Relaxed structures: F-43m BAs(111)B on Fm-3m Tl2PtCl6(111)

4 cells of BAs(111)B on 1 of Tl2PtCl6(111), with [01-1] along [10-1]; the film is strained by +1.4% and +1.4% in the plane and −0.2% along its normal. The learned potential PET-MAD placed the film on the substrate, for up to three pairs of terminations. DFT then relaxed up to 6 Å on each side of the interface, with the rest of the substrate held and the rest of the film rigid, and the same atoms of each slab alone.

The interface (32 As, 32 B, 24 Cl, 4 Pt and 8 Tl atoms), relaxed in r2SCAN+rVV10:
100
Lattice="6.8572 0 0 -3.4286 5.9385 0 0 0 56" pbc="T T F"
Cl 1.657 0.954 6.873
Cl 5.207 0.952 6.873
Cl 3.431 4.026 6.878
Tl 0.015 3.957 6.974
Pt -3.427 5.936 8.209
Cl -0.006 1.898 9.572
Tl 3.428 1.979 9.628
Cl -1.787 4.986 9.577
Cl 1.783 4.987 9.569
Tl 0 0 12.451
Cl 3.429 0.079 12.508
Cl 1.783 2.93 12.508
Cl 5.074 2.93 12.508
Pt 3.429 1.98 13.851
Cl 1.783 1.029 15.195
Cl 5.074 1.029 15.195
Cl 3.429 3.88 15.195
Tl 0 3.959 15.251
Tl 3.429 1.98 18.05
Cl 0 2.059 18.107
Cl -1.646 4.909 18.107
Cl 1.646 4.909 18.107
Pt 0 3.959 19.45
Tl 0 0 20.85
Cl -1.646 3.009 20.794
Cl 1.646 3.009 20.794
Cl 0 5.859 20.794
Tl 0.103 3.861 23.536
Cl 5.346 1.107 23.557
Cl 3.635 4.281 23.657
Cl 1.772 1.321 24.863
Pt 2.373 5.471 25.124
Cl 4.462 0.508 26.805
Cl -0.52 3.851 26.881
Cl 2.528 3.902 26.871
Tl 1.016 0.793 27.299
B 0.935 4.697 27.59
As -0.696 1.754 29.638
As 2.704 1.766 29.612
As -2.433 4.768 29.647
As 0.987 4.737 29.668
B 4.43 2.763 30.234
B 1.001 2.738 30.319
B -0.734 5.746 30.322
B 2.72 5.736 30.315
As 1.001 2.761 32.389
As 4.432 2.765 32.356
As -0.715 5.734 32.391
As 2.715 5.732 32.389
B 1 0.783 33.053
B 4.429 0.788 33.054
B -0.716 3.752 33.055
B 2.718 3.75 33.054
As 1.001 0.784 35.126
As 4.43 0.784 35.126
As -0.713 3.753 35.126
As 2.716 3.753 35.126
B -0.713 1.774 35.807
B 2.716 1.774 35.807
B -2.427 4.743 35.807
B 1.001 4.743 35.807
As -0.713 1.774 37.88
As 2.716 1.774 37.88
As -2.427 4.743 37.88
As 1.001 4.743 37.88
B 1.001 2.763 38.561
B 4.43 2.763 38.561
B -0.713 5.733 38.561
B 2.716 5.733 38.561
As 1.001 2.763 40.634
As 4.43 2.763 40.634
As -0.713 5.733 40.634
As 2.716 5.733 40.634
B 1.001 0.784 41.315
B 4.43 0.784 41.315
B -0.713 3.753 41.315
B 2.716 3.753 41.315
As 1.001 0.784 43.389
As 4.43 0.784 43.389
As -0.713 3.753 43.389
As 2.716 3.753 43.389
B -0.713 1.774 44.07
B 2.716 1.774 44.07
B -2.427 4.743 44.07
B 1.001 4.743 44.07
As -0.71 1.775 46.129
As 2.711 1.776 46.13
As 1 4.748 46.136
As -2.428 4.751 46.13
B 1.001 2.761 46.825
B 4.431 2.768 46.767
B -0.718 5.739 46.825
B 2.722 5.739 46.824
As 4.429 2.77 48.91
As 1.002 2.65 48.977
As -0.814 5.795 48.978
As 2.81 5.795 48.979
B 4.426 0.707 49.105
B -0.639 3.799 49.108
B 2.641 3.8 49.106

The strained slab of F-43m BAs(111)B alone (32 As and 32 B atoms), relaxed in r2SCAN+rVV10:
64
Lattice="6.8572 0 0 -3.4286 5.9385 0 0 0 33.6" pbc="T T F"
B 2.704 5.724 6.678
As 2.704 1.766 7.154
As -0.725 1.728 7.401
As -2.472 4.754 7.402
As 1.023 4.754 7.402
B 1.08 2.703 8.033
B 4.328 2.704 8.033
B -0.725 5.829 8.034
B 2.703 5.726 8.394
As 0.99 2.755 10.142
As 4.417 2.755 10.142
As -0.725 5.726 10.142
As 2.704 5.725 10.339
B -0.725 3.746 10.842
B 1.011 0.789 10.875
B 4.396 0.789 10.875
B 2.704 3.72 10.875
As 0.989 0.776 12.939
As 4.418 0.776 12.939
As -0.725 3.745 12.939
As 2.703 3.745 12.939
B -0.725 1.766 13.62
B 2.703 1.766 13.62
B -2.44 4.735 13.62
B 0.989 4.735 13.62
As -0.725 1.766 15.694
As 2.703 1.766 15.694
As -2.44 4.735 15.694
As 0.989 4.735 15.694
B 0.989 2.756 16.375
B 4.418 2.756 16.375
B -0.725 5.725 16.375
B 2.703 5.725 16.375
As 0.989 2.756 18.448
As 4.418 2.756 18.448
As -0.725 5.725 18.448
As 2.703 5.725 18.448
B 0.989 0.776 19.129
B 4.418 0.776 19.129
B -0.725 3.745 19.129
B 2.703 3.745 19.129
As 0.989 0.776 21.202
As 4.418 0.776 21.202
As -0.725 3.745 21.202
As 2.703 3.745 21.202
B -0.725 1.766 21.883
B 2.703 1.766 21.883
B -2.44 4.735 21.883
B 0.989 4.735 21.883
As -0.723 1.767 23.943
As 2.699 1.768 23.944
As -2.44 4.743 23.944
As 0.988 4.74 23.95
B 0.989 2.753 24.638
B 4.418 2.76 24.581
B -0.731 5.731 24.639
B 2.709 5.731 24.638
As 4.417 2.762 26.723
As 0.99 2.642 26.79
As -0.827 5.787 26.792
As 2.797 5.788 26.793
B 4.414 0.699 26.919
B -0.651 3.792 26.922
B 2.629 3.793 26.919

The interface (32 As, 32 B, 24 Cl, 4 Pt and 8 Tl atoms), relaxed in r2SCAN+rVV10:
100
Lattice="6.8572 0 0 -3.4286 5.9385 0 0 0 57.6" pbc="T T F"
Cl 1.657 0.954 6.669
Cl 5.207 0.952 6.669
Cl 3.431 4.026 6.673
Tl 0.015 3.957 6.77
Pt -3.427 5.936 8.004
Cl -0.006 1.898 9.368
Tl 3.428 1.979 9.424
Cl -1.787 4.986 9.373
Cl 1.783 4.987 9.364
Tl 0 0 12.247
Cl 3.429 0.079 12.303
Cl 1.783 2.93 12.303
Cl 5.074 2.93 12.303
Pt 3.429 1.98 13.647
Cl 1.783 1.029 14.99
Cl 5.074 1.029 14.99
Cl 3.429 3.88 14.99
Tl 0 3.959 15.046
Tl 3.429 1.98 17.846
Cl 0 2.059 17.902
Cl -1.646 4.909 17.902
Cl 1.646 4.909 17.902
Pt 0 3.959 19.246
Tl 0 0 20.645
Cl -1.646 3.009 20.589
Cl 1.646 3.009 20.589
Cl 0 5.859 20.589
Cl 5.113 0.939 23.443
Tl -0.072 3.989 23.438
Cl 1.56 0.945 23.462
Cl 3.353 4.042 23.524
Pt 6.759 0.031 24.832
Tl 3.328 1.98 25.99
Cl -0.125 2.005 26.066
Cl 1.686 5.047 26.196
Cl -1.894 5.058 26.215
As 1.509 1.54 29.118
As 4.957 1.535 29.12
As -0.19 4.455 29.107
B -0.217 2.515 30.097
B 2.345 0.01 30.387
B 4.122 0.016 30.387
B 3.228 1.546 30.41
As -0.206 2.497 32.17
As 3.224 2.436 32.271
As -1.868 5.494 32.256
As 1.46 5.496 32.26
B -0.204 0.529 32.885
B -1.909 3.481 32.888
B 1.498 3.481 32.887
B 3.223 0.513 33.065
As -0.205 0.516 35.014
As 3.224 0.516 35.014
As -1.919 3.485 35.014
As 1.509 3.485 35.014
B 1.509 1.505 35.695
B 4.938 1.505 35.695
B -0.205 4.475 35.695
B 3.224 4.475 35.695
As 1.509 1.505 37.768
As 4.938 1.505 37.768
As -0.205 4.475 37.768
As 3.224 4.475 37.768
B -0.205 2.495 38.449
B 3.224 2.495 38.449
B -1.919 5.464 38.449
B 1.509 5.464 38.449
As -0.205 2.495 40.522
As 3.224 2.495 40.522
As -1.919 5.464 40.522
As 1.509 5.464 40.522
B -0.205 0.516 41.203
B 3.224 0.516 41.203
B -1.919 3.485 41.203
B 1.509 3.485 41.203
As -0.205 0.516 43.277
As 3.224 0.516 43.277
As -1.919 3.485 43.277
As 1.509 3.485 43.277
B 1.509 1.505 43.958
B 4.938 1.505 43.958
B -0.205 4.475 43.958
B 3.224 4.475 43.958
As 1.482 1.494 46.016
As 4.966 1.493 46.015
As 3.222 4.51 46.015
As -0.207 4.479 46.075
B 3.226 2.498 46.429
B -0.204 2.513 46.778
B -1.907 5.462 46.779
B 1.497 5.462 46.776
As 3.223 2.505 48.39
As -0.204 2.516 48.99
As -1.91 5.465 48.991
As 1.497 5.467 48.988
B -0.206 0.523 49.186
B 3.224 0.768 49.482
B 1.723 3.372 49.48
B 4.728 3.369 49.481
As 3.226 2.504 51.019

The strained slab of F-43m BAs(111)B alone (32 As and 32 B atoms), relaxed in r2SCAN+rVV10:
64
Lattice="6.8572 0 0 -3.4286 5.9385 0 0 0 35.84" pbc="T T F"
As 1.448 1.53 6.917
As 4.922 1.525 6.912
As -0.242 4.46 6.915
B -0.259 2.514 7.91
B 2.301 0.011 8.193
B 4.078 0.013 8.185
B 3.188 1.55 8.191
As -0.248 2.508 9.977
As 3.182 2.446 10.065
As -1.908 5.506 10.066
As 1.416 5.506 10.064
B -0.247 0.54 10.693
B -1.95 3.49 10.694
B 1.457 3.49 10.694
B 3.183 0.527 10.87
As -0.246 0.527 12.819
As 3.182 0.527 12.819
As -1.961 3.497 12.819
As 1.468 3.497 12.819
B 1.468 1.517 13.5
B 4.897 1.517 13.5
B -0.246 4.486 13.5
B 3.182 4.486 13.5
As 1.468 1.517 15.573
As 4.896 1.517 15.573
As -0.246 4.486 15.573
As 3.182 4.486 15.573
B -0.246 2.507 16.254
B 3.182 2.507 16.254
B -1.961 5.476 16.254
B 1.468 5.476 16.254
As -0.246 2.507 18.328
As 3.182 2.507 18.328
As -1.961 5.476 18.328
As 1.468 5.476 18.328
B -0.246 0.527 19.009
B 3.182 0.527 19.009
B -1.961 3.497 19.009
B 1.468 3.497 19.009
As -0.246 0.527 21.082
As 3.182 0.527 21.082
As -1.961 3.497 21.082
As 1.468 3.497 21.082
B 1.468 1.517 21.763
B 4.897 1.517 21.763
B -0.246 4.486 21.763
B 3.182 4.486 21.763
As 1.441 1.506 23.821
As 4.925 1.505 23.82
As 3.181 4.521 23.821
As -0.248 4.491 23.88
B 3.185 2.51 24.234
B -0.245 2.524 24.583
B -1.949 5.473 24.584
B 1.456 5.473 24.581
As 3.182 2.516 26.195
As -0.246 2.527 26.795
As -1.952 5.477 26.796
As 1.456 5.479 26.793
B -0.248 0.535 26.992
B 3.182 0.78 27.287
B 1.682 3.384 27.285
B 4.687 3.381 27.286
As 3.185 2.516 28.825
